Relaxed structures from a DFT study of interstitial H near the interface of amorphous SiO2 on amorphous InGaZnO4

They can include metastable forms and reference structures, such as a clean host or a free molecule. Learned potentials proposed many of the starting structures, and made any amorphous part.

A periodic cell (Ga20HIn20O150Si35Zn20, charge -1), relaxed in r2SCAN:
246
Lattice="11 0 0 0 11 0 0 0 26.3236" pbc="T T T"
O 6.872 4.565 0.034
Si 9.304 10.085 0.106
O 4.746 10.322 0.052
O 7.612 9.983 0.161
O 9.744 0.566 0.404
O 6.707 1.912 0.401
O 1.533 7.503 0.527
Zn 8.838 2.164 0.639
O 4.622 3.782 0.565
Zn 0.45 5.8 0.603
Ga 6.275 0.176 0.724
O 2.155 2.533 0.722
O 2.097 10.466 0.807
In 5.399 5.819 0.965
O 9.548 6.054 1.004
O 6.651 7.483 1.171
O 9.983 9.059 1.19
Ga 0.912 8.732 1.931
Zn 2.99 3.904 1.997
In 8.642 7.579 1.951
In 1.906 1.033 2.202
O 9.03 3.278 2.184
O 1.063 4.765 2.205
O 6.075 10.794 2.482
O 4.305 5.418 2.703
Zn 4.64 9.388 2.719
O 2.707 8.473 2.833
Ga 10.677 3.653 2.876
O 5.994 2.876 3.149
O 10.942 7.496 3.107
O 0.737 10.264 3.138
O 0.414 2.031 3.271
O 3.531 10.941 3.306
O 3.124 2.541 3.428
Zn 7.861 2.556 3.513
O 8.166 8.573 3.701
Ga 5.575 4.537 3.815
Zn 3.655 7.012 3.764
O 7.037 5.656 3.93
Zn 0.8 5.934 3.948
Zn 7.426 10.321 3.869
In 5.052 1.222 3.997
O 8.566 0.865 4.23
O 5.139 8.222 4.249
Ga 2.259 9.875 4.15
O 10.356 4.571 4.504
In 10.659 0.648 4.649
In 9.968 8.215 4.829
Zn 6.837 7.421 4.897
O 2.428 6.161 4.955
Ga 2.584 2.236 5.186
O 6.16 10.883 5.257
O 1.772 0.577 5.36
O 7.324 3.18 5.526
O 4.79 4.618 5.476
In 8.404 4.981 5.455
O 2.644 9.03 5.7
O 10.535 9.902 5.783
O 4.293 1.921 5.886
O 8.604 6.999 5.88
Zn 5.04 9.32 5.956
O 0.214 7.048 6.129
O 1.877 3.607 6.212
In 7.99 1.289 6.349
O 10.16 1.909 6.293
Zn 10.908 3.711 6.344
Ga 3.169 4.995 6.314
Ga 1.921 7.557 6.548
Ga 5.655 3.527 6.752
O 6.224 7.936 6.922
In 2.016 10.518 7.245
O 9.515 4.819 7.318
O 6.182 1.838 7.542
O 3.031 6.407 7.464
O 4.258 10.144 7.541
O 8.132 10.56 7.514
Ga 4.55 0.965 7.64
O 6.665 4.91 7.637
Ga 10.046 6.668 7.552
Zn 10.035 9.917 7.679
O 4.027 3.924 7.924
Ga 7.527 8.843 7.856
O 2.783 1.307 8.104
O 1.632 8.656 8.207
O 9.246 8.191 8.262
Zn 10.431 1.726 8.353
O 8.55 2.247 8.406
Zn 5.731 6.612 8.409
O 0.358 0.048 8.453
Ga 2.463 3.027 8.558
Ga 7.971 4.029 8.678
O 0.626 3.303 8.775
O 0.384 6.203 8.824
Ga 6.911 1.381 9.305
In 2.323 6.971 9.432
O 4.392 7.618 9.522
O 5.104 0.684 9.587
O 6.863 8.976 9.577
Ga 10.769 4.714 9.681
In 4.805 9.601 9.721
O 6.654 3.2 9.887
Zn 4.916 4.127 9.896
O 8.941 4.907 9.982
Zn 1.058 9.696 10.014
O 3.223 3.01 10.308
O 6.234 5.936 10.398
O 3.455 5.562 10.621
O 7.756 0.559 10.715
In 8.491 9.463 10.823
O 2.972 10.179 10.803
O 10.414 10.301 10.839
O 1.476 8.03 11.117
In 3.433 1.158 11.177
Ga 7.893 5.902 11.349
Ga 4.804 6.701 11.348
O 9.777 2.434 11.399
O 0.525 4.946 11.358
O 9.169 7.333 11.373
Zn 2.345 4.241 11.546
Ga 10.668 0.865 11.809
In 7.69 2.45 11.755
O 1.376 1.559 11.993
O 5.583 2.134 12.127
O 4.791 8.436 12.121
In 0.144 6.919 12.306
O 7.662 4.393 12.497
Zn 10.407 3.846 12.575
H 7.188 6.712 12.747
O 7.558 9.413 12.705
In 2.739 8.892 12.768
O 4.591 5.675 13.092
O 3.615 1.041 13.322
O 9.972 0.017 13.381
O 2.193 6.814 13.398
Zn 8.406 7.773 13.404
O 2.481 4.128 13.482
Zn 7.973 0.081 13.638
Si 5.176 1.484 13.571
O 10.125 5.524 13.615
Ga 5.787 9.181 13.588
O 10.295 8.33 13.674
O 5.996 0.082 13.781
O 1.346 10.014 13.808
In 6.14 4.361 13.921
Si 3.133 5.585 13.905
O 8.217 1.988 13.955
In 1.864 2.06 14.014
O 10.824 2.715 14.126
Si 10.794 9.801 14.134
O 4.071 9.196 14.557
O 5.364 2.63 14.669
O 6.768 8.141 14.792
Si 9.422 2.506 14.925
Si 9.713 5.421 15.18
O 8.981 3.993 15.453
O 6.285 5.539 15.52
O 3.404 5.637 15.503
O 8.686 6.634 15.542
O 10.293 9.979 15.688
Si 7.067 6.887 15.774
O 2.122 1.992 15.992
O 0.037 5.538 16.096
Si 4.053 9.677 16.116
O 9.697 1.524 16.183
O 5.315 10.661 16.328
O 7.864 10.748 16.544
O 2.728 10.471 16.592
Si 9.47 10.986 16.64
O 4.43 3.732 17.039
Si 3.6 5.103 17.017
O 4.301 8.443 17.122
Si 2.469 0.984 17.167
Si 6.481 0.182 17.284
O 6.74 7.338 17.296
O 6.318 1.786 17.45
O 2.101 4.898 17.638
Si 0.582 5.451 17.602
O 3.778 1.431 18.04
Si 4.96 2.53 17.956
O 4.428 6.093 18.01
Si 5.272 7.468 17.965
O 0.566 6.957 18.223
O 9.938 10.752 18.163
O 1.267 0.957 18.253
O 10.588 4.523 18.495
O 6.401 10.514 18.765
Si 10.904 0.707 19.042
O 10.047 2.059 19.3
O 5.334 3.114 19.43
O 5.645 8.065 19.441
O 2.566 8.1 19.589
Si 1.118 7.369 19.672
Si 10.326 3.567 19.768
Si 5.801 9.61 19.949
O 0.114 8.388 20.434
O 4.275 9.979 20.382
O 0.239 0.025 20.461
O 3.099 4.023 20.457
O 1.294 6.028 20.55
O 0.635 3.509 20.707
Si 4.681 3.859 20.683
O 9.098 4.114 20.7
O 5.249 5.366 20.884
Si 3.276 8.81 20.87
Si 1.744 4.588 21.099
Si 0.547 9.697 21.304
O 6.671 9.799 21.292
O 2.107 9.537 21.715
O 3.985 7.644 21.765
O 4.939 3.009 22.034
Si 4.98 6.413 22.085
Si 8.798 3.962 22.283
O 6.437 6.981 22.444
O 7.522 3.013 22.527
O 1.891 4.759 22.695
O 10.764 9.792 22.691
Si 6.704 10.368 22.823
O 6.034 0.839 22.933
O 8.855 8.03 22.86
Si 6.085 2.44 23.015
O 10.132 3.431 23.021
O 8.491 5.403 23.02
O 8.287 10.598 23.144
Si 7.81 6.873 23.241
O 4.355 5.563 23.345
Si 9.392 9.463 23.426
Si 2.899 5.073 23.904
O 6.036 9.358 23.867
O 5.769 2.938 24.526
Si 10.548 3.444 24.593
O 2.353 6.357 24.745
O 0.72 2.357 24.825
O 2.949 3.701 24.774
O 7.546 6.911 24.85
O 9.693 9.406 25.004
O 2.981 0.936 25.116
O 2.827 9.095 25.086
O 10.89 4.936 25.184
O 9.117 3.176 25.349
Si 2.232 2.379 25.432
In 8.693 5.273 25.666
Si 2.742 7.589 25.729
In 6.17 8.459 25.671
Si 3.146 10.493 25.898
Si 5.933 3.237 26.108
O 4.293 7.293 26.216

A periodic cell (Ga20HIn20O150Si35Zn20, net moment 1 μB), relaxed in r2SCAN:
246
Lattice="11 0 0 0 11 0 0 0 26.3236" pbc="T T T"
O 6.878 4.549 0
Si 9.318 10.082 0.106
O 4.757 10.3 0.051
O 7.625 9.971 0.169
O 9.762 0.555 0.438
O 6.722 1.896 0.406
O 1.546 7.483 0.516
Zn 8.842 2.154 0.618
O 4.64 3.757 0.57
Zn 0.45 5.786 0.589
Ga 6.284 0.159 0.728
O 2.164 2.512 0.726
O 2.108 10.438 0.809
In 5.405 5.804 0.931
O 9.544 6.032 0.99
O 6.641 7.478 1.157
O 9.998 9.041 1.179
In 8.633 7.574 1.909
Ga 0.922 8.72 1.906
Zn 3.002 3.884 1.979
In 1.906 1.009 2.196
O 9.046 3.241 2.191
O 1.066 4.739 2.195
O 6.067 10.78 2.489
O 4.311 5.407 2.682
Zn 4.632 9.373 2.704
O 2.721 8.456 2.829
Ga 10.693 3.619 2.867
O 10.964 7.477 3.088
O 0.743 10.247 3.137
O 6.007 2.844 3.161
O 0.451 2.017 3.317
O 3.523 10.93 3.321
O 3.144 2.538 3.438
Zn 7.867 2.495 3.489
Zn 3.671 6.993 3.749
O 8.168 8.545 3.684
Ga 5.566 4.512 3.787
O 7.028 5.63 3.917
Zn 0.81 5.911 3.91
Zn 7.416 10.289 3.865
In 5.046 1.204 4.005
Ga 2.258 9.844 4.149
O 8.566 0.826 4.233
O 5.146 8.216 4.258
O 10.371 4.533 4.505
In 10.653 0.611 4.653
In 9.97 8.179 4.795
O 2.43 6.135 4.937
Zn 6.841 7.401 4.881
Ga 2.57 2.213 5.171
O 6.172 10.883 5.277
O 1.764 0.56 5.387
In 8.409 4.94 5.391
O 4.781 4.582 5.452
O 7.305 3.146 5.566
O 2.659 9.009 5.703
O 10.573 9.846 5.77
O 4.272 1.89 5.911
O 8.607 6.958 5.862
Zn 5.043 9.309 5.966
O 0.208 7.003 6.103
O 10.127 1.863 6.304
O 1.881 3.563 6.27
Zn 10.887 3.658 6.329
Ga 3.172 4.98 6.287
In 7.943 1.233 6.355
Ga 1.912 7.525 6.516
Ga 5.649 3.5 6.732
O 6.223 7.928 6.936
In 2.007 10.486 7.247
O 9.469 4.769 7.291
O 3.044 6.391 7.443
Ga 10.019 6.622 7.506
O 8.165 10.501 7.488
O 6.153 1.819 7.599
O 6.616 4.9 7.647
Zn 10.042 9.833 7.647
O 4.258 10.137 7.566
Ga 4.522 0.958 7.657
O 4.022 3.903 7.904
Ga 7.527 8.815 7.883
O 2.761 1.262 8.194
O 1.594 8.616 8.178
Zn 10.386 1.663 8.337
O 9.23 8.121 8.284
O 8.512 2.21 8.441
Zn 5.67 6.59 8.354
Ga 2.417 3.032 8.457
O 0.334 10.994 8.459
Ga 7.977 4.015 8.601
O 0.58 3.249 8.746
O 0.378 6.153 8.776
Ga 6.851 1.437 9.385
In 2.302 6.954 9.401
O 4.372 7.615 9.495
O 6.851 9.047 9.598
O 5.055 0.698 9.673
Ga 10.787 4.672 9.656
In 4.775 9.599 9.728
Zn 4.868 4.1 9.848
O 6.645 3.267 9.912
O 8.952 4.893 9.924
Zn 0.949 9.636 9.972
O 3.153 3.029 10.25
O 6.268 6.038 10.409
O 3.48 5.554 10.585
O 2.866 10.111 10.736
O 7.688 0.656 10.833
O 10.329 10.303 10.837
In 8.385 9.583 10.885
In 3.171 1.117 10.972
O 1.408 7.997 11.087
Ga 7.927 5.839 11.216
O 0.542 4.957 11.323
Ga 4.787 6.719 11.316
O 9.779 2.495 11.395
Zn 2.372 4.257 11.531
O 9.025 7.294 11.579
Ga 10.588 0.875 11.797
In 7.743 2.613 11.786
O 1.285 1.575 11.95
O 4.767 8.479 12.056
O 5.71 2.5 12.332
In 0.163 6.895 12.341
Zn 10.547 3.828 12.595
O 7.654 4.589 12.564
In 2.7 8.925 12.723
O 7.569 9.429 12.807
H 7.033 6.808 12.912
O 3.613 1.107 13.06
O 4.577 5.703 13.078
O 9.921 0.042 13.379
O 2.194 6.852 13.389
Si 5.119 1.536 13.531
O 2.461 4.154 13.462
Zn 8.492 7.835 13.502
Ga 5.743 9.216 13.534
O 5.946 0.132 13.633
O 10.228 5.497 13.629
Zn 7.922 0.174 13.681
O 10.377 8.374 13.673
O 1.353 10.137 13.751
In 5.991 4.213 13.881
Si 3.123 5.609 13.897
In 1.892 2.02 13.972
O 8.213 2.076 13.984
O 10.85 2.685 14.131
Si 10.815 9.867 14.124
O 4.053 9.243 14.5
O 6.612 7.918 14.605
O 5.136 2.533 14.777
Si 9.451 2.537 14.952
Si 9.743 5.444 15.17
O 8.642 6.65 15.376
O 9.059 4.02 15.502
O 6.334 5.344 15.498
O 3.411 5.642 15.49
Si 7.004 6.753 15.682
O 10.335 10.017 15.683
O 2.127 1.979 15.946
O 0.012 5.67 16.129
Si 4.058 9.688 16.076
O 9.706 1.543 16.198
O 5.357 10.632 16.257
O 7.879 10.758 16.479
Si 9.485 0.002 16.639
O 2.737 10.478 16.552
Si 3.577 5.109 17.016
Si 2.471 0.986 17.138
O 4.399 3.741 17.063
O 4.294 8.44 17.063
Si 6.493 0.187 17.24
O 6.703 7.305 17.168
O 6.315 1.787 17.407
O 2.074 4.921 17.618
Si 0.564 5.498 17.626
Si 4.959 2.526 17.94
Si 5.268 7.471 17.911
O 3.784 1.415 18.007
O 4.413 6.108 17.989
O 1.258 0.954 18.208
O 9.925 10.759 18.165
O 0.566 6.99 18.267
O 10.572 4.546 18.49
O 6.425 10.517 18.716
Si 10.912 0.712 19.034
O 10.059 2.067 19.285
O 5.349 3.089 19.418
O 5.695 8.071 19.363
O 2.59 8.112 19.598
Si 1.145 7.381 19.709
Si 10.328 3.576 19.761
Si 5.839 9.607 19.909
O 4.317 9.974 20.349
O 0.271 0.03 20.446
O 3.111 4.001 20.427
O 0.148 8.394 20.482
O 1.337 6.029 20.564
O 0.643 3.517 20.688
Si 4.693 3.847 20.666
O 9.102 4.115 20.701
O 5.249 5.36 20.863
Si 3.312 8.825 20.87
Si 1.769 4.574 21.088
Si 0.587 9.721 21.319
O 6.71 9.784 21.252
O 2.154 9.569 21.716
O 4.03 7.657 21.754
O 4.951 3.01 22.025
Si 5.004 6.405 22.072
Si 8.813 3.959 22.286
O 6.472 6.958 22.419
O 7.531 3.022 22.536
O 1.923 4.716 22.685
O 10.798 9.822 22.703
Si 6.729 10.36 22.785
O 6.051 0.827 22.882
O 8.888 8.033 22.857
Si 6.094 2.427 23
O 10.149 3.416 23.013
O 8.525 5.401 23.037
O 8.308 10.598 23.116
Si 7.838 6.877 23.232
O 4.375 5.562 23.336
Si 9.418 9.473 23.416
O 6.061 9.353 23.836
Si 2.921 5.058 23.894
O 5.768 2.89 24.521
Si 10.566 3.43 24.584
O 2.359 6.345 24.722
O 0.738 2.345 24.823
O 2.968 3.695 24.786
O 7.56 6.919 24.84
O 9.704 9.423 24.998
O 2.995 0.923 25.123
O 2.833 9.083 25.076
O 10.903 4.922 25.175
O 9.133 3.161 25.338
Si 2.248 2.368 25.431
In 8.702 5.262 25.633
In 6.175 8.457 25.644
Si 2.748 7.572 25.708
Si 3.155 10.475 25.893
Si 5.945 3.213 26.096
O 4.301 7.278 26.192

A periodic cell (Ga20HIn20O150Si35Zn20, net moment 1 μB), relaxed in r2SCAN:
246
Lattice="11 0 0 0 11 0 0 0 26.3236" pbc="T T T"
O 4.771 10.318 0.032
Si 9.322 10.089 0.112
O 7.631 9.989 0.166
O 9.777 0.561 0.436
O 6.739 1.912 0.395
O 1.553 7.493 0.504
Zn 8.855 2.161 0.619
O 4.65 3.757 0.569
Zn 0.465 5.791 0.589
Ga 6.291 0.179 0.725
O 2.167 2.527 0.724
O 2.124 10.457 0.805
In 5.409 5.815 0.925
O 9.561 6.031 0.996
O 6.657 7.482 1.147
O 10.001 9.043 1.179
In 8.644 7.565 1.928
Ga 0.919 8.72 1.909
Zn 3.012 3.896 1.981
In 1.914 1.02 2.195
O 9.061 3.247 2.19
O 1.081 4.75 2.199
O 6.07 10.801 2.485
O 4.315 5.418 2.679
Zn 4.64 9.386 2.692
O 2.715 8.462 2.823
Ga 10.707 3.626 2.868
O 10.965 7.483 3.095
O 0.743 10.253 3.143
O 6.025 2.864 3.16
O 0.474 2.031 3.334
O 3.53 10.941 3.323
O 3.162 2.549 3.445
Zn 7.881 2.502 3.495
Zn 3.681 7.006 3.737
O 8.178 8.552 3.7
Ga 5.582 4.533 3.78
Zn 7.429 10.302 3.843
O 7.043 5.653 3.918
Zn 0.818 5.919 3.911
In 5.051 1.229 4.003
Ga 2.268 9.847 4.139
O 8.58 0.832 4.23
O 5.149 8.236 4.245
O 10.387 4.538 4.51
In 10.659 0.612 4.654
In 9.986 8.19 4.813
O 2.44 6.149 4.949
Zn 6.857 7.424 4.872
Ga 2.563 2.218 5.169
O 6.197 10.916 5.272
O 1.761 0.569 5.405
In 8.422 4.94 5.385
O 4.801 4.588 5.452
O 7.32 3.144 5.581
O 2.664 9.028 5.701
O 10.527 9.869 5.808
O 4.262 1.898 5.931
O 8.636 6.952 5.888
Zn 5.065 9.359 5.936
O 0.24 7.011 6.121
O 10.13 1.854 6.317
O 1.881 3.568 6.283
Zn 10.88 3.652 6.319
Ga 3.18 4.965 6.267
In 7.936 1.201 6.354
Ga 1.958 7.525 6.501
Ga 5.667 3.487 6.725
O 6.221 7.962 6.901
O 9.468 4.759 7.318
In 2.002 10.493 7.254
O 3.198 6.426 7.413
Ga 10.014 6.627 7.494
O 6.165 1.821 7.607
O 4.257 10.15 7.555
O 8.083 10.51 7.609
Ga 4.529 0.973 7.671
O 6.575 4.894 7.683
Zn 9.977 9.857 7.676
O 4.027 3.926 7.916
Zn 5.362 6.556 8.019
Ga 7.505 8.766 7.96
O 1.635 8.597 8.176
O 2.771 1.263 8.275
Zn 10.408 1.664 8.332
O 9.23 8.111 8.316
O 8.53 2.19 8.46
Ga 2.44 3.057 8.477
O 0.329 10.971 8.486
Ga 7.974 4.006 8.608
O 0.6 3.232 8.786
O 0.402 6.138 8.764
Ga 6.916 1.37 9.374
In 2.293 6.954 9.396
O 4.399 7.597 9.457
Ga 10.783 4.666 9.642
O 5.088 0.683 9.673
O 6.836 8.971 9.69
In 4.774 9.599 9.68
O 6.694 3.204 9.939
Zn 4.954 4.129 9.872
O 8.951 4.881 9.95
Zn 0.914 9.62 9.95
O 3.211 3.07 10.275
O 6.217 5.864 10.566
O 3.414 5.625 10.669
O 2.861 10.091 10.713
O 7.673 0.588 10.903
In 3.138 1.113 10.876
O 10.293 10.237 10.873
In 8.342 9.519 11.001
O 1.386 8.009 11.091
Ga 4.783 6.77 11.214
O 0.528 4.933 11.331
Ga 7.91 5.753 11.264
O 9.745 2.46 11.412
Zn 2.37 4.247 11.55
O 8.935 7.247 11.686
Ga 10.551 0.837 11.774
In 7.722 2.578 11.803
O 1.254 1.554 11.909
O 4.749 8.469 12.044
In 0.207 6.857 12.337
O 5.688 2.503 12.365
Zn 10.531 3.798 12.58
O 7.678 4.554 12.667
In 2.665 8.96 12.68
O 3.584 1.041 12.989
O 7.565 9.292 13.077
O 4.645 5.745 13.243
O 9.893 0.013 13.391
O 2.213 6.852 13.395
Si 5.066 1.478 13.496
O 2.505 4.147 13.481
Ga 5.701 9.21 13.493
O 5.942 0.102 13.552
O 10.26 5.49 13.645
Zn 8.648 7.78 13.571
O 10.504 8.366 13.698
Zn 7.909 0.15 13.811
O 1.374 10.227 13.773
In 1.866 1.92 13.937
In 5.989 4.07 13.927
Si 3.117 5.606 13.936
H 5.492 6.746 13.932
O 8.185 2.062 14.056
O 10.839 2.67 14.124
Si 10.843 9.888 14.14
O 6.197 7.382 14.374
O 4.061 9.229 14.493
O 5.053 2.408 14.793
Si 9.459 2.532 14.972
Si 9.733 5.442 15.161
O 8.534 6.63 15.253
O 9.089 4.02 15.535
O 3.379 5.68 15.535
O 6.391 5.069 15.641
Si 6.915 6.541 15.649
O 10.347 10.017 15.7
O 2.086 1.973 15.921
Si 4.047 9.686 16.067
O 9.739 1.549 16.223
O 10.922 5.785 16.173
O 5.386 10.579 16.238
O 7.887 10.786 16.439
O 2.732 10.489 16.51
Si 9.499 0.01 16.651
Si 3.527 5.118 17.047
O 6.627 7.33 17.011
Si 2.447 0.987 17.113
O 4.311 3.73 17.073
O 4.231 8.441 17.067
Si 6.496 0.198 17.219
O 6.281 1.793 17.372
O 2.016 4.971 17.635
Si 0.506 5.552 17.655
Si 4.925 2.522 17.927
Si 5.24 7.48 17.875
O 3.765 1.395 17.987
O 4.418 6.102 17.994
O 1.24 0.929 18.187
O 9.901 10.758 18.185
O 0.516 7.032 18.311
O 10.528 4.569 18.494
O 6.458 10.536 18.696
Si 10.905 0.713 19.042
O 10.062 2.075 19.276
O 5.756 8.079 19.293
O 5.333 3.087 19.397
O 2.585 8.115 19.6
Si 1.135 7.4 19.743
Si 10.319 3.584 19.763
Si 5.87 9.608 19.879
O 4.34 9.96 20.295
O 3.116 4.024 20.413
O 0.28 0.047 20.455
O 0.158 8.417 20.528
O 1.329 6.038 20.575
O 0.649 3.527 20.666
Si 4.697 3.852 20.656
O 9.096 4.111 20.705
O 5.269 5.361 20.849
Si 3.331 8.834 20.857
Si 1.771 4.581 21.088
O 6.728 9.776 21.227
Si 0.613 9.75 21.345
O 4.064 7.666 21.724
O 2.189 9.602 21.706
O 4.954 3.007 22.008
Si 5.027 6.407 22.062
Si 8.816 3.967 22.294
O 6.494 6.958 22.407
O 7.528 3.04 22.545
O 1.93 4.711 22.681
O 10.834 9.85 22.732
O 6.067 0.827 22.842
O 8.911 8.049 22.841
Si 6.753 10.362 22.764
Si 6.094 2.425 22.992
O 10.156 3.419 23.009
O 8.548 5.417 23.026
O 8.333 10.611 23.08
Si 7.862 6.893 23.227
O 4.38 5.566 23.314
Si 9.437 9.487 23.416
O 6.096 9.355 23.817
Si 2.926 5.073 23.889
O 5.751 2.869 24.513
Si 10.577 3.442 24.583
O 2.368 6.373 24.694
O 0.752 2.358 24.813
O 2.975 3.718 24.789
O 7.586 6.939 24.831
O 9.698 9.432 24.997
O 3.006 0.942 25.116
O 2.839 9.103 25.067
O 10.918 4.936 25.165
O 9.147 3.173 25.338
Si 2.258 2.385 25.431
In 8.713 5.275 25.641
In 6.191 8.471 25.643
Si 2.756 7.591 25.698
Si 3.166 10.493 25.888
Si 5.947 3.219 26.083
O 4.309 7.291 26.175
O 6.871 4.566 26.277

A periodic cell (Ga20HIn20O150Si35Zn20, charge -1), relaxed in r2SCAN:
246
Lattice="11 0 0 0 11 0 0 0 26.3236" pbc="T T T"
O 4.765 10.322 0.029
Si 9.319 10.072 0.11
O 7.628 9.989 0.161
O 9.786 0.548 0.395
O 6.742 1.904 0.395
O 1.544 7.494 0.499
Zn 8.859 2.141 0.609
O 4.641 3.743 0.567
Zn 0.471 5.788 0.585
Ga 6.286 0.173 0.728
O 2.148 2.525 0.717
O 2.118 10.463 0.797
In 5.403 5.811 0.947
O 9.575 6.022 1.01
O 6.672 7.466 1.149
O 9.99 9.038 1.189
Ga 0.9 8.714 1.92
Zn 2.997 3.895 1.982
In 8.652 7.546 1.964
In 1.899 1.018 2.196
O 9.052 3.243 2.169
O 1.076 4.75 2.195
O 6.061 10.804 2.486
O 4.286 5.412 2.681
Zn 4.622 9.389 2.684
O 2.677 8.461 2.828
Ga 10.695 3.628 2.856
O 10.935 7.48 3.102
O 0.726 10.261 3.138
O 6.015 2.874 3.161
O 0.454 2.032 3.328
O 3.514 10.938 3.316
O 3.148 2.548 3.442
Zn 7.869 2.498 3.477
Zn 3.659 7.008 3.734
O 8.165 8.559 3.719
Ga 5.565 4.54 3.784
O 7.027 5.666 3.9
Zn 0.804 5.92 3.913
Zn 7.405 10.304 3.86
In 5.032 1.236 3.998
Ga 2.248 9.855 4.144
O 8.564 0.837 4.23
O 5.125 8.24 4.224
O 10.373 4.541 4.498
In 10.644 0.614 4.659
In 9.972 8.194 4.833
Zn 6.828 7.429 4.868
O 2.421 6.16 4.956
Ga 2.548 2.232 5.169
O 6.165 10.925 5.277
O 1.756 0.578 5.397
In 8.412 4.952 5.362
O 4.781 4.608 5.454
O 7.293 3.162 5.601
O 2.671 9.034 5.704
O 10.601 9.857 5.811
O 4.25 1.916 5.931
O 8.616 6.96 5.909
Zn 5.019 9.363 5.925
O 0.228 7.004 6.135
O 10.109 1.856 6.322
O 1.855 3.577 6.283
Zn 10.857 3.653 6.308
Ga 3.157 4.975 6.276
In 7.911 1.214 6.356
Ga 1.944 7.537 6.506
Ga 5.645 3.503 6.724
O 6.182 7.957 6.866
O 9.441 4.757 7.313
In 1.977 10.501 7.25
O 3.189 6.442 7.421
Ga 10.001 6.621 7.507
O 8.117 10.479 7.523
O 6.133 1.835 7.629
O 4.243 10.156 7.569
Ga 4.503 0.978 7.661
O 6.525 4.902 7.724
Zn 9.995 9.835 7.665
O 3.991 3.932 7.912
Ga 7.494 8.76 7.888
Zn 5.299 6.6 8.022
O 1.614 8.604 8.182
O 2.752 1.267 8.271
Zn 10.38 1.662 8.334
O 9.209 8.104 8.337
O 8.498 2.206 8.469
Ga 2.414 3.056 8.492
O 0.313 10.977 8.49
Ga 7.968 4.024 8.577
O 0.577 3.222 8.82
O 0.383 6.134 8.782
Ga 6.854 1.441 9.398
In 2.275 6.968 9.414
O 4.373 7.606 9.504
O 6.827 9.005 9.614
O 5.065 0.697 9.708
Ga 10.786 4.664 9.675
In 4.764 9.602 9.695
Zn 4.925 4.189 9.812
O 8.94 4.882 9.948
O 6.675 3.26 9.985
Zn 0.938 9.635 9.972
O 3.206 3.063 10.281
O 3.417 5.606 10.627
O 6.195 5.904 10.597
O 2.847 10.096 10.742
In 8.369 9.614 10.839
O 7.684 0.677 10.885
In 3.145 1.114 10.897
O 10.33 10.291 10.889
Ga 7.919 5.923 11.105
O 1.37 7.999 11.127
Ga 4.743 6.748 11.31
O 0.536 4.962 11.359
O 9.789 2.507 11.476
Zn 2.399 4.259 11.554
O 8.978 7.289 11.675
Ga 10.589 0.864 11.816
In 7.763 2.639 11.794
O 1.28 1.598 11.981
O 4.748 8.471 12.085
In 0.129 6.874 12.366
O 5.79 2.577 12.5
Zn 10.771 3.734 12.642
O 7.672 4.729 12.654
In 2.682 8.928 12.711
O 7.558 9.467 12.786
O 3.642 1.081 12.992
O 4.505 5.687 13.147
H 8.478 4.902 13.191
O 9.939 0.044 13.431
O 2.388 4.146 13.502
O 2.12 6.851 13.467
Zn 8.517 7.943 13.537
Ga 5.767 9.177 13.53
Zn 7.931 0.215 13.623
Si 5.107 1.502 13.569
O 5.957 0.125 13.691
O 10.096 5.431 13.658
O 10.41 8.369 13.724
O 1.379 10.166 13.801
Si 3.048 5.602 13.945
In 1.938 1.927 14
O 8.242 2.108 14.019
In 5.782 4.183 13.996
O 10.898 2.657 14.216
Si 10.84 9.872 14.166
O 6.716 7.749 14.434
O 4.099 9.199 14.53
O 4.961 2.454 14.847
Si 9.485 2.514 15.007
Si 9.77 5.414 15.256
O 6.418 5.271 15.533
O 3.397 5.607 15.535
O 8.697 6.615 15.537
O 9.105 3.986 15.603
Si 7.045 6.713 15.656
O 10.369 9.994 15.729
O 2.109 1.988 15.986
O 0.109 5.629 16.114
Si 4.067 9.668 16.093
O 9.713 1.508 16.247
O 5.388 10.571 16.308
O 2.755 10.493 16.524
O 7.903 10.714 16.53
Si 9.505 10.967 16.681
O 4.426 3.733 17.093
Si 3.589 5.091 17.061
O 6.645 7.367 17.074
O 4.219 8.431 17.11
Si 2.484 0.98 17.153
Si 6.518 0.163 17.271
O 6.331 1.768 17.403
Si 0.594 5.481 17.642
O 2.101 4.903 17.693
Si 5.255 7.481 17.901
O 3.803 1.399 18.019
Si 4.982 2.504 17.955
O 4.446 6.095 18.008
O 1.29 0.911 18.242
O 9.952 10.723 18.207
O 0.568 6.981 18.264
O 10.578 4.534 18.48
O 6.45 10.536 18.762
Si 10.937 0.689 19.062
O 10.088 2.05 19.28
O 5.733 8.068 19.342
O 5.37 3.061 19.434
O 2.594 8.102 19.594
Si 1.147 7.378 19.708
Si 10.344 3.561 19.756
Si 5.86 9.593 19.925
O 3.135 4.012 20.424
O 4.332 9.948 20.35
O 0.288 0.03 20.485
O 0.156 8.396 20.479
O 1.334 6.022 20.556
O 0.667 3.51 20.672
Si 4.713 3.83 20.677
O 9.111 4.088 20.682
O 5.292 5.335 20.872
Si 3.324 8.801 20.87
Si 1.785 4.573 21.086
Si 0.603 9.707 21.341
O 6.727 9.758 21.266
O 4.043 7.624 21.732
O 2.172 9.545 21.722
O 4.947 2.983 22.03
Si 5.027 6.386 22.076
Si 8.816 3.952 22.271
O 6.481 6.963 22.421
O 7.529 3.019 22.518
O 1.934 4.721 22.678
O 10.824 9.796 22.727
O 8.899 8.029 22.835
Si 6.755 10.349 22.796
O 6.074 0.815 22.875
Si 6.103 2.415 23.005
O 10.152 3.411 22.996
O 8.535 5.404 22.978
O 8.337 10.594 23.107
Si 7.857 6.868 23.224
O 4.386 5.545 23.329
Si 9.431 9.455 23.426
O 6.092 9.342 23.842
Si 2.925 5.069 23.896
O 5.773 2.88 24.518
Si 10.569 3.439 24.572
O 2.37 6.374 24.692
O 0.745 2.355 24.798
O 2.967 3.711 24.785
O 7.592 6.906 24.828
O 9.696 9.388 25.005
O 2.999 0.941 25.105
O 2.839 9.101 25.066
O 10.911 4.931 25.155
O 9.14 3.166 25.327
Si 2.247 2.379 25.428
In 8.71 5.262 25.673
Si 2.754 7.591 25.703
In 6.198 8.453 25.661
Si 3.162 10.494 25.886
Si 5.948 3.215 26.096
O 4.304 7.287 26.185
O 6.869 4.558 26.303
